Relaxed crystal structures

Mg3ZnO4 (R-3m), relaxed in r2SCAN:
{"group": "R-3m", "cell": {"a": 2.982, "c": 29.179}, "sites": [["Zn", "3a", 0, 0, 0], ["Mg", "3b", 0, 0, 0.5], ["Mg", "6c", 0, 0, 0.2496], ["O", "6c", 0, 0, 0.1252], ["O", "6c", 0, 0, 0.3766]]}
